Relaxed structures from a DFT study of the gas-phase protolysis RhCp(CO)2 + HI → RhI(CO)2 + CpH

They can include metastable forms and fragments. Learned potentials proposed many of the starting structures.

The products' complex (7 C, 6 H, 1 I, 2 O and 1 Rh atoms, singlet), relaxed in ωB97X-D3(BJ):
17
pbc="F F F"
Rh 0.709 0.047 1.417
C -1.095 0.796 0.096
H -1.57 1.361 0.9
C -1.741 -0.298 -0.657
H -2.671 -0.783 -0.357
C -0.999 -0.582 -1.746
H -1.206 -1.361 -2.483
C 0.207 0.316 -1.796
H 0.159 0.989 -2.673
C 0.081 1.14 -0.539
H 0.654 2.05 -0.35
C 0.801 -1.624 0.575
O 0.877 -2.649 0.081
C 1.688 -0.562 2.907
O 2.283 -0.928 3.802
I 0.661 2.321 2.71
H 1.161 -0.232 -1.886
